Relaxed surfaces of MnNi4 (Cmmm)

Miller indices refer to the conventional cell with roughly a = 3.5 Å, b = 17.7 Å, c = 3.5 Å. A slab's termination, or an adsorbate's site, needn't be the most stable one. Unless it was free, the lattice is the bulk crystal's, which may come from another functional.

A (151) slab (10 Mn and 40 Ni atoms, net moment 66.4 μB), relaxed in r2SCAN:
50
Lattice="4.9973 0 0 1.2372 10.8297 0 0 0 22.4928" pbc="T T F"
Mn 1.237 3.61 7.082
Mn 4.988 10.077 7.07
Ni 2.486 1.431 7.21
Ni 5.004 1.43 7.21
Ni 3.742 3.636 7.224
Ni 2.508 5.799 7.247
Ni 1.26 7.875 7.205
Ni 3.73 7.875 7.216
Ni 2.487 10.079 7.207
Ni 4.976 5.8 7.255
Ni 1.247 2.19 9.197
Mn 3.746 2.172 9.208
Ni 5.006 4.337 9.216
Ni 2.481 4.354 9.228
Ni 1.234 6.483 9.205
Ni 3.751 6.471 9.218
Mn 2.49 8.651 9.218
Ni 4.992 8.665 9.191
Ni 3.749 10.817 9.185
Ni 6.225 10.818 9.185
Mn 1.251 0.726 11.226
Ni 3.749 0.739 11.243
Ni 1.245 5.023 11.227
Ni 3.748 5.032 11.241
Ni 1.242 9.388 11.246
Ni 3.741 9.388 11.246
Ni 2.496 2.915 11.252
Ni 4.999 2.924 11.266
Ni 2.495 7.208 11.25
Mn 4.993 7.221 11.267
Ni 2.493 1.477 13.274
Ni 5.01 1.464 13.288
Ni 1.238 3.61 13.277
Ni 3.764 3.593 13.265
Mn 2.498 5.775 13.285
Ni 4.997 5.757 13.295
Ni 1.256 7.959 13.308
Ni 3.733 7.96 13.308
Ni 2.49 10.112 13.302
Mn 4.992 10.126 13.274
Ni 1.268 2.147 15.238
Ni 3.736 2.149 15.245
Ni 2.514 0.072 15.277
Ni 4.984 0.072 15.288
Ni 2.502 4.312 15.269
Ni 1.24 6.517 15.283
Ni 3.758 6.516 15.283
Ni 4.994 8.697 15.286
Mn 5.007 4.337 15.411
Mn 2.494 8.7 15.423

A (171) slab (12 Mn and 48 Ni atoms, net moment 79.2 μB), relaxed in r2SCAN:
60
Lattice="4.9973 0 0 -1.2663 12.4395 0 0 0 24.6453" pbc="T T F"
Ni 1.24 9.912 7.271
Ni 3.728 9.909 7.274
Mn 2.482 12.068 7.443
Ni -0.016 12.028 7.591
Ni 0.006 1.744 7.935
Ni 2.486 1.744 7.937
Mn 1.24 3.923 8.15
Ni 3.742 3.916 8.301
Ni 2.492 6.038 8.668
Ni -0.025 6.055 8.672
Ni 1.244 8.115 8.888
Ni 3.731 8.116 8.899
Mn -0.013 10.278 9.344
Ni 2.485 10.293 9.294
Ni 1.244 12.433 9.655
Ni 3.72 12.435 9.655
Mn 3.744 2.145 10.027
Ni 1.246 2.166 10.014
Ni 0.011 4.281 10.375
Ni 2.479 4.298 10.386
Ni 1.241 6.396 10.704
Ni 3.74 6.381 10.719
Mn 2.489 8.538 11.047
Ni -0.007 8.52 11.064
Ni 1.239 10.687 11.448
Ni 3.732 10.686 11.447
Mn 1.25 0.393 11.783
Ni 3.749 0.39 11.805
Ni 0.002 2.547 12.177
Ni 2.495 2.538 12.163
Ni 1.245 4.623 12.468
Ni 3.749 4.631 12.482
Ni 2.495 6.78 12.841
Mn -0.003 6.777 12.862
Ni 1.246 8.923 13.198
Ni 3.739 8.923 13.197
Ni -0.012 11.089 13.582
Mn 2.489 11.071 13.598
Ni 0.006 0.773 13.942
Ni 2.504 0.788 13.926
Ni 1.236 2.888 14.27
Ni 3.765 2.872 14.259
Ni 0.001 5.004 14.631
Mn 2.5 5.025 14.618
Ni 1.258 7.175 14.991
Ni 3.734 7.176 14.99
Mn -0.006 9.331 15.301
Ni 2.493 9.316 15.351
Ni 1.247 11.493 15.746
Ni 3.734 11.494 15.757
Ni 1.272 1.115 15.974
Ni 3.752 1.132 15.977
Ni 2.503 3.254 16.344
Mn 0.006 3.247 16.496
Ni 1.241 5.426 16.71
Ni 3.759 5.425 16.708
Ni -0.003 7.582 17.054
Mn 2.496 7.541 17.202
Ni 1.25 9.7 17.371
Ni 3.738 9.697 17.374

A (131) slab (10 Mn and 40 Ni atoms, net moment 65.9 μB), relaxed in r2SCAN:
50
Lattice="4.9973 0 0 -1.2566 9.6077 0 0 0 25.3047" pbc="T T F"
Ni -0.007 5.225 7.274
Ni 2.489 5.232 7.291
Mn 1.255 3.094 7.525
Ni 3.758 3.153 7.658
Ni 0.01 0.989 8.1
Ni 2.492 0.991 8.103
Mn 2.492 8.412 8.383
Ni -0.009 8.464 8.543
Ni 1.229 6.355 8.967
Ni 3.759 6.35 8.99
Ni 0.013 4.255 9.454
Ni 2.481 4.278 9.46
Ni 1.248 2.14 9.891
Mn 3.746 2.128 9.903
Ni 1.257 9.59 10.326
Ni 3.731 9.591 10.324
Mn -0.001 7.486 10.828
Ni 2.497 7.485 10.796
Ni 1.248 5.341 11.27
Ni 3.75 5.351 11.284
Ni 0.005 3.294 11.749
Ni 2.495 3.276 11.746
Mn 1.25 1.135 12.182
Ni 3.75 1.15 12.187
Ni 1.247 8.633 12.652
Ni 3.746 8.633 12.652
Ni 0.001 6.508 13.118
Mn 2.5 6.523 13.122
Ni 1.255 4.383 13.559
Ni 3.745 4.364 13.555
Ni 0 2.308 14.02
Ni 2.502 2.317 14.035
Ni 1.253 0.174 14.509
Mn 3.751 0.172 14.476
Ni 1.237 7.676 14.979
Ni 3.76 7.675 14.981
Mn 0.005 5.53 15.402
Ni 2.502 5.519 15.413
Ni 1.269 3.38 15.845
Ni 3.738 3.403 15.851
Ni -0.009 1.308 16.315
Ni 2.522 1.304 16.338
Ni 2.503 8.802 16.762
Mn 0.002 8.854 16.922
Ni 1.258 6.668 17.202
Ni 3.741 6.669 17.204
Ni -0.007 4.506 17.647
Mn 2.495 4.564 17.779
Ni 1.261 2.426 18.013
Ni 3.758 2.434 18.031

A (010) slab (4 Mn and 16 Ni atoms, net moment 26 μB), relaxed in r2SCAN:
20
Lattice="3.5302 0 0 0 3.5371 0 0 0 30.2877" pbc="T T F"
Ni 0 0 7.191
Ni 1.765 1.769 7.192
Ni 1.765 0 8.909
Mn 0 1.769 8.939
Ni 0 0 10.722
Ni 1.765 1.769 10.721
Ni 1.765 0 12.509
Mn 0 1.769 12.502
Ni 0 0 14.302
Ni 1.765 1.769 14.284
Ni 1.765 0 15.986
Ni 0 1.769 16.004
Ni 0 0 17.779
Mn 1.765 1.769 17.785
Ni 1.765 0 19.566
Ni 0 1.769 19.567
Mn 1.765 1.769 21.349
Ni 0 0 21.379
Ni 1.765 0 23.096
Ni 0 1.769 23.096

A (191) slab (14 Mn and 56 Ni atoms, net moment 93.2 μB), relaxed in r2SCAN:
70
Lattice="4.9973 0 0 1.2275 14.3069 0 0 0 24.8195" pbc="T T F"
Mn 3.728 7.697 7.125
Ni 1.23 7.915 7.261
Ni 1.242 1.598 7.622
Ni 3.74 1.592 7.628
Ni 2.495 9.838 7.834
Ni 4.958 9.836 7.833
Ni 2.505 3.582 8.116
Ni 4.972 3.588 8.116
Mn 1.226 11.954 8.306
Ni 3.729 11.916 8.464
Mn 1.235 5.759 8.554
Ni 3.734 5.7 8.65
Ni 2.482 13.974 9.052
Ni 4.955 13.978 9.064
Ni 2.493 7.831 9.297
Ni 4.965 7.833 9.297
Ni 2.473 1.707 9.664
Ni 5.008 1.705 9.659
Ni 1.228 9.967 9.943
Mn 3.725 9.935 9.964
Ni 1.238 3.829 10.237
Mn 3.738 3.8 10.267
Ni 2.46 12.035 10.573
Ni 4.987 12.014 10.561
Ni 2.475 5.892 10.817
Ni 4.991 5.892 10.817
Ni 3.721 14.049 11.168
Ni 1.223 14.063 11.154
Mn 1.23 7.985 11.461
Ni 3.729 7.974 11.482
Ni 3.741 1.83 11.818
Mn 1.241 1.853 11.838
Ni 2.477 10.061 12.122
Ni 4.982 10.066 12.136
Ni 2.489 3.927 12.41
Ni 4.988 3.927 12.41
Ni 1.223 12.095 12.683
Ni 3.729 12.101 12.697
Ni 1.237 6.024 13.002
Mn 3.737 6.002 12.982
Ni 2.476 14.188 13.338
Mn 4.975 14.177 13.359
Ni 2.485 8.113 13.652
Ni 4.983 8.098 13.665
Ni 2.503 1.963 14.002
Ni 4.984 1.963 14.003
Ni 3.745 10.127 14.246
Ni 1.218 10.148 14.258
Ni 3.74 4.026 14.583
Mn 1.24 4.055 14.553
Mn 2.48 12.227 14.856
Ni 4.978 12.195 14.876
Ni 2.505 6.147 15.156
Ni 4.967 6.15 15.16
Ni 0.013 0.022 15.522
Ni 2.485 0.024 15.523
Ni 1.25 8.184 15.755
Ni 3.723 8.188 15.767
Ni 1.244 2.155 16.169
Mn 3.743 2.096 16.265
Ni 2.476 10.245 16.356
Mn 4.98 10.207 16.514
Ni 2.473 4.273 16.704
Ni 5.003 4.267 16.703
Ni 1.247 12.325 16.987
Ni 3.711 12.324 16.986
Ni 1.238 6.262 17.192
Ni 3.736 6.256 17.198
Ni 4.975 14.247 17.559
Mn 1.25 0.158 17.695

A (191) slab (14 Mn and 56 Ni atoms, net moment 92.6 μB), relaxed in r2SCAN:
70
Lattice="4.9973 0 0 1.2275 14.3069 0 0 0 26.0881" pbc="T T F"
Ni 1.219 12.117 7.299
Ni 3.742 12.112 7.301
Mn 4.977 14.229 7.728
Ni 2.48 14.171 7.865
Ni 2.486 1.954 8.473
Ni 5.005 1.953 8.471
Ni 1.244 10.157 8.765
Ni 3.729 10.152 8.768
Mn 1.242 4.089 8.945
Ni 3.744 4.059 9.095
Mn 2.482 12.222 9.398
Ni 4.981 12.219 9.35
Ni 2.496 6.122 9.713
Ni 4.975 6.14 9.721
Ni 2.512 0 9.967
Ni 4.988 0.002 9.967
Ni 1.246 8.166 10.151
Ni 3.728 8.165 10.16
Ni 1.247 2.108 10.586
Mn 3.745 2.087 10.596
Ni 2.484 10.245 10.875
Mn 4.984 10.252 10.887
Ni 2.481 4.177 11.207
Ni 5.009 4.162 11.195
Ni 1.229 12.349 11.541
Ni 3.733 12.348 11.541
Ni 1.238 6.216 11.772
Ni 3.745 6.199 11.788
Mn 1.25 0.124 12.128
Ni 3.749 0.122 12.145
Mn 2.489 8.29 12.367
Ni 4.99 8.285 12.37
Ni 2.495 2.208 12.76
Ni 4.999 2.213 12.775
Ni 1.237 10.379 13.044
Ni 3.736 10.379 13.044
Ni 1.245 4.239 13.313
Ni 3.749 4.244 13.328
Ni 2.482 12.474 13.718
Mn 4.982 12.469 13.721
Ni 2.495 6.33 13.943
Mn 4.994 6.328 13.96
Ni 5.007 0.236 14.316
Ni 2.499 0.253 14.3
Ni 1.245 8.41 14.547
Ni 3.739 8.41 14.547
Ni 1.235 2.29 14.893
Ni 3.763 2.275 14.881
Mn 2.487 10.507 15.201
Ni 4.988 10.514 15.213
Ni 4.997 4.344 15.502
Mn 2.499 4.365 15.492
Ni 1.229 12.593 15.937
Ni 3.744 12.594 15.928
Ni 1.257 6.45 16.121
Ni 3.732 6.452 16.121
Ni 1.27 0.312 16.367
Ni 3.749 0.33 16.375
Ni 2.491 8.54 16.738
Mn 4.99 8.537 16.691
Ni 2.5 2.394 16.993
Mn 5.002 2.363 17.143
Ni 1.231 10.602 17.323
Ni 3.742 10.607 17.32
Ni 1.239 4.499 17.617
Ni 3.758 4.498 17.615
Ni 4.992 6.588 18.223
Mn 2.495 6.53 18.36
Ni 1.256 8.642 18.789
Ni 3.729 8.646 18.787

A (150) slab (10 Mn and 40 Ni atoms, net moment 66.1 μB), relaxed in r2SCAN with the first 20 atoms held:
50
Lattice="3.5371 0 0 0 12.496 0 0 0 25.5729" pbc="T T F"
Ni 0 2.472 10.891
Ni 0 4.987 10.906
Ni 0 7.501 10.921
Ni 0 10.015 10.935
Ni 0 12.454 10.876
Mn 1.769 1.232 12.147
Ni 1.769 11.221 12.138
Ni 1.769 3.74 12.155
Mn 1.769 6.247 12.164
Ni 1.769 8.755 12.172
Ni 0 2.493 13.405
Ni 0 5.007 13.42
Ni 0 7.521 13.435
Ni 0 9.961 13.375
Ni 0 12.475 13.39
Ni 1.769 8.727 14.638
Mn 1.769 11.235 14.646
Ni 1.769 1.247 14.654
Mn 1.769 3.754 14.663
Ni 1.769 6.262 14.671
Mn 1.769 6.212 7.121
Mn 1.769 11.23 7.134
Ni 1.769 1.262 7.29
Ni 1.769 3.656 7.254
Ni 1.769 8.728 7.284
Ni 0 2.467 8.319
Ni 0 0.004 8.402
Ni 0 4.96 8.358
Ni 0 7.473 8.372
Ni 0 9.999 8.392
Ni 1.769 6.232 9.64
Ni 1.769 1.207 9.664
Mn 1.769 3.73 9.672
Mn 1.769 8.738 9.682
Ni 1.769 11.25 9.659
Ni 0 0 15.901
Ni 0 2.511 15.911
Ni 0 5.028 15.907
Ni 0 7.466 15.868
Ni 0 9.981 15.884
Mn 1.769 1.26 17.174
Ni 1.769 3.778 17.211
Ni 1.769 6.227 17.179
Mn 1.769 8.736 17.153
Ni 1.769 11.246 17.187
Ni 0 2.539 18.328
Ni 0 5.012 18.28
Ni 0 7.463 18.301
Ni 0 10.005 18.299
Ni 0 12.484 18.316

A (241) slab (14 Mn and 56 Ni atoms, net moment 93.8 μB), relaxed in r2SCAN with the first 26 atoms held:
70
Lattice="7.906 0 0 -2.3767 9.3936 0 0 0 24.5502" pbc="T T F"
Ni -0.794 4.152 10.404
Ni 5.529 6.021 10.575
Mn 3.947 7.982 10.714
Ni 4.741 0.531 10.858
Mn 3.159 2.474 11.003
Ni 1.576 4.434 11.142
Ni -0.006 6.304 11.313
Ni -1.589 8.238 11.461
Ni 7.112 0.797 11.602
Ni 5.529 2.748 11.744
Ni 3.947 4.683 11.892
Ni 2.364 6.553 12.063
Mn 0.782 8.513 12.201
Ni 1.576 1.062 12.346
Mn -0.006 3.005 12.491
Ni 6.317 4.965 12.629
Ni 4.735 6.835 12.8
Ni 3.153 8.769 12.948
Ni 3.947 1.328 13.09
Ni 2.364 3.28 13.231
Ni 0.782 5.214 13.379
Ni -0.8 7.084 13.55
Mn 5.523 9.044 13.688
Ni 6.317 1.593 13.833
Mn 4.735 3.536 13.978
Ni 3.153 5.496 14.117
Ni -1.654 8.658 7.255
Ni 7.105 1.137 7.407
Ni 5.575 3.083 7.562
Ni 4.03 4.96 7.718
Mn 2.34 6.883 7.72
Mn 1.594 1.477 7.973
Ni 0.762 8.906 7.958
Ni -0.034 3.369 8.229
Ni 6.304 5.238 8.375
Ni 4.735 7.166 8.47
Ni 3.135 9.108 8.604
Ni 3.962 1.666 8.76
Ni 2.381 3.647 8.892
Ni 0.778 5.465 9.099
Mn -0.774 7.43 9.197
Ni 5.526 9.384 9.382
Mn 6.326 1.922 9.561
Ni 4.73 3.871 9.663
Ni 3.141 5.776 9.816
Ni 1.572 7.702 9.955
Ni 2.361 0.278 10.111
Ni 0.801 2.217 10.252
Ni 1.567 7.376 14.262
Ni -0.022 9.311 14.439
Ni 0.802 1.844 14.589
Ni -0.794 3.828 14.732
Ni 5.552 5.752 14.871
Ni 3.953 7.645 15.014
Mn 4.734 0.205 15.127
Ni 3.159 2.145 15.358
Mn 1.561 4.05 15.55
Ni 0.015 6.053 15.591
Ni -1.589 7.882 15.808
Ni 7.103 0.423 15.935
Ni 5.507 2.436 16.059
Ni 3.977 4.368 16.189
Ni 2.38 6.274 16.285
Ni 0.802 8.149 16.454
Mn 1.605 0.701 16.71
Ni -0.14 2.564 16.674
Mn 6.36 4.657 16.978
Ni 4.656 6.582 16.964
Ni 3.094 8.398 17.12
Ni 4.07 0.952 17.284

A (241) slab (14 Mn and 56 Ni atoms, net moment 93.7 μB), relaxed in r2SCAN with the first 26 atoms held:
70
Lattice="7.906 0 0 -2.3767 9.3936 0 0 0 24.5439" pbc="T T F"
Ni 0.788 2.217 10.398
Ni -0.794 4.152 10.546
Ni 5.529 6.021 10.717
Mn 3.947 7.982 10.855
Ni 4.741 0.531 11
Mn 3.159 2.474 11.145
Ni 1.576 4.434 11.283
Ni -0.006 6.304 11.454
Ni -1.589 8.238 11.602
Ni 7.112 0.797 11.744
Ni 5.529 2.748 11.885
Ni 3.947 4.683 12.033
Ni 2.364 6.553 12.204
Mn 0.782 8.513 12.343
Ni 1.576 1.062 12.487
Mn -0.006 3.005 12.632
Ni 6.317 4.965 12.771
Ni 4.735 6.835 12.942
Ni 3.153 8.769 13.09
Ni 3.947 1.328 13.231
Ni 2.364 3.28 13.373
Ni 0.782 5.214 13.521
Ni -0.8 7.084 13.692
Mn 5.523 9.044 13.83
Ni 6.317 1.593 13.975
Mn 4.735 3.536 14.12
Ni -0.147 6.664 7.27
Ni -1.601 8.638 7.4
Ni 7.1 1.103 7.534
Ni 5.561 3.074 7.703
Mn 2.344 6.891 7.827
Ni 4.041 4.962 7.868
Mn 1.599 1.467 8.112
Ni 0.758 8.843 8.088
Ni -0.037 3.357 8.345
Ni 6.315 5.234 8.494
Ni 4.737 7.172 8.602
Ni 3.132 9.107 8.749
Ni 3.961 1.655 8.89
Ni 2.386 3.641 9.034
Ni 0.784 5.471 9.208
Mn -0.806 7.452 9.415
Ni 7.899 -0.001 9.52
Mn 6.326 1.923 9.694
Ni 4.737 3.874 9.814
Ni 3.135 5.779 9.95
Ni 1.581 7.702 10.107
Ni 2.364 0.285 10.253
Ni 3.145 5.475 14.244
Ni 1.571 7.385 14.405
Ni -0.012 9.316 14.585
Ni 0.802 1.849 14.725
Ni -0.796 3.822 14.873
Ni 5.549 5.751 15.006
Ni 3.946 7.649 15.152
Mn 4.702 0.234 15.339
Ni 3.164 2.168 15.469
Mn 1.56 4.046 15.697
Ni 0.015 6.031 15.717
Ni -1.589 7.881 15.954
Ni 7.108 0.425 16.071
Ni 5.513 2.432 16.192
Ni 3.973 4.36 16.312
Ni 2.374 6.268 16.41
Ni 0.808 8.088 16.565
Mn 1.629 0.705 16.818
Ni -0.128 2.566 16.819
Mn 6.358 4.673 17.112
Ni 4.634 6.556 17.085
Ni 3.143 8.398 17.253

A (132) slab (14 Mn and 56 Ni atoms, net moment 93.5 μB), relaxed in r2SCAN with the first 26 atoms held:
70
Lattice="7.8968 0 0 -3.1624 9.159 0 0 0 24.812" pbc="T T F"
Ni 4.741 6.406 10.494
Mn 5.533 0.901 10.656
Ni 3.162 4.472 10.795
Ni 0.792 8.135 10.958
Ni 1.584 2.639 11.122
Mn -0.786 6.21 11.261
Ni 0.006 0.706 11.422
Ni 5.533 4.285 11.563
Ni 3.162 7.931 11.722
Ni 3.955 2.417 11.881
Ni 1.584 5.996 12.022
Mn 2.376 0.492 12.183
Ni 0.006 4.063 12.322
Ni -2.364 7.726 12.485
Ni 6.325 2.23 12.649
Mn 3.955 5.801 12.788
Ni 4.747 0.296 12.949
Ni 2.376 3.875 13.09
Ni 0.006 7.521 13.249
Ni 0.798 2.008 13.408
Ni -1.572 5.587 13.549
Mn 7.117 0.082 13.71
Ni 4.747 3.653 13.849
Ni 2.376 7.316 14.013
Ni 3.169 1.821 14.176
Mn 0.798 5.391 14.315
Ni 4.671 9.095 7.268
Ni 5.582 3.657 7.472
Mn 3.924 1.755 7.584
Ni 3.126 7.236 7.554
Ni 1.612 5.295 7.862
Ni -0.815 8.907 7.981
Ni -0.014 3.469 8.138
Mn -2.358 6.935 8.126
Ni 6.317 1.528 8.35
Ni 3.916 5.089 8.492
Ni 1.573 8.764 8.646
Ni 2.373 3.248 8.837
Ni 0.02 6.833 8.962
Mn 0.812 1.339 9.089
Ni -1.552 4.919 9.29
Ni 3.949 8.548 9.439
Ni 4.73 3.046 9.6
Mn 2.372 6.629 9.769
Ni 3.16 1.113 9.877
Ni 0.782 4.705 10.044
Ni -1.59 8.324 10.185
Ni -0.788 2.818 10.36
Ni -1.575 9.039 14.482
Ni -0.784 3.472 14.617
Ni 4.769 7.13 14.793
Ni 5.553 1.591 14.917
Ni 3.171 5.169 15.089
Mn 0.793 8.82 15.199
Ni 1.605 3.237 15.369
Ni -0.776 6.893 15.583
Ni -0.004 1.353 15.692
Mn 5.533 4.997 15.935
Ni 3.149 8.648 16.01
Ni 3.966 3.061 16.128
Ni 1.555 6.667 16.297
Ni 2.414 1.199 16.481
Ni 0.04 4.75 16.587
Ni 6.346 2.809 16.824
Mn -2.321 8.452 16.834
Ni 3.826 6.587 16.929
Ni 4.716 1.034 17.096
Mn 2.414 4.521 17.395
Ni 0.144 8.246 17.42
Ni 0.744 2.631 17.499

A (041) slab (8 Mn and 32 Ni atoms, net moment 53.3 μB), relaxed in r2SCAN with the first 16 atoms held:
40
Lattice="3.5302 0 0 -1.7651 11.3272 0 0 0 25.0725" pbc="T T F"
Mn 1.765 7.196 10.44
Ni 1.765 9.706 10.698
Ni 0 0.813 11.015
Ni 0 3.302 11.29
Ni 0 5.805 11.553
Ni 0 8.308 11.816
Ni 0 10.796 12.09
Ni 1.765 1.904 12.408
Mn 1.765 4.414 12.665
Ni 1.765 6.909 12.934
Mn 1.765 9.405 13.203
Ni 0 0.587 13.46
Ni 0 3.022 13.778
Ni 0 5.511 14.052
Ni 0 8.014 14.315
Ni 0 10.517 14.578
Mn 0 11.247 7.128
Ni 1.765 2.453 7.521
Mn 1.765 5.001 7.646
Ni 1.765 7.538 8.045
Ni 1.765 9.965 8.318
Ni 0 1.093 8.477
Ni 0 3.607 8.747
Ni 0 6.119 9.009
Ni 0 8.615 9.282
Ni 0 11.022 9.636
Mn 1.765 2.211 9.912
Ni 1.765 4.707 10.154
Ni 1.765 1.677 14.846
Ni 1.765 4.119 15.135
Mn 1.765 6.633 15.394
Ni 1.765 9.12 15.742
Mn 0 0.286 15.993
Ni 0 2.79 16.274
Ni 0 5.23 16.604
Ni 0 7.74 16.777
Ni 0 10.195 16.989
Ni 1.765 1.435 17.246
Ni 1.765 3.89 17.508
Ni 1.765 6.326 17.756

A (132) slab (14 Mn and 56 Ni atoms, net moment 93.4 μB), relaxed in r2SCAN with the first 28 atoms held:
70
Lattice="7.8968 0 0 -3.1624 9.159 0 0 0 25.1119" pbc="T T F"
Mn 3.948 1.72 10.497
Ni 1.578 5.291 10.636
Ni -0.792 8.954 10.799
Ni 0 3.458 10.963
Mn -2.37 7.029 11.102
Ni 6.319 1.525 11.263
Ni 3.948 5.104 11.404
Ni 1.578 8.75 11.563
Ni 2.37 3.236 11.722
Ni 0 6.815 11.863
Mn 0.792 1.311 12.024
Ni -1.578 4.882 12.163
Ni 3.948 8.545 12.327
Ni 4.741 3.049 12.49
Mn 2.37 6.62 12.629
Ni 3.162 1.115 12.79
Ni 0.792 4.694 12.931
Ni -1.578 8.34 13.09
Ni -0.786 2.827 13.249
Ni 4.741 6.406 13.39
Mn 5.533 0.901 13.551
Ni 3.162 4.472 13.69
Ni 0.792 8.135 13.854
Ni 1.584 2.639 14.017
Mn -0.786 6.21 14.156
Ni 0.006 0.706 14.317
Ni 5.533 4.285 14.459
Ni 3.162 7.931 14.617
Ni 4.011 4.477 7.32
Mn 2.317 2.606 7.419
Ni 0.012 6.099 7.72
Ni 0.906 0.525 7.881
Ni 6.302 4.282 8
Mn 3.868 7.81 8.01
Ni 4.712 2.37 8.238
Ni 2.328 5.847 8.37
Ni 3.174 0.458 8.525
Ni 0.766 4.054 8.697
Ni -1.559 7.623 8.81
Mn 7.114 2.109 8.878
Ni 4.757 5.756 9.116
Ni 5.52 0.251 9.256
Ni 3.147 3.853 9.456
Mn 0.831 7.48 9.529
Ni 1.57 1.937 9.723
Ni -0.794 5.533 9.901
Ni 4.709 9.141 10.022
Ni 5.539 3.638 10.206
Ni 3.149 7.233 10.324
Ni 3.959 2.404 14.776
Ni 1.573 5.991 14.926
Mn 2.374 0.483 15.049
Ni 0.021 4.063 15.218
Ni -2.365 7.727 15.373
Ni 6.294 2.183 15.526
Mn 3.962 5.794 15.638
Ni 4.728 0.267 15.856
Ni 2.376 3.866 16.018
Ni 0.009 7.507 16.162
Ni 0.837 2.005 16.333
Ni -1.572 5.583 16.469
Mn 7.096 0.158 16.687
Ni 4.764 3.651 16.691
Ni 2.389 7.306 16.851
Ni 3.151 1.807 16.965
Ni -0.841 3.437 17.337
Mn 0.802 5.374 17.261
Ni -1.548 8.995 17.269
Ni 4.747 7.141 17.537
Ni 3.267 5.201 17.827
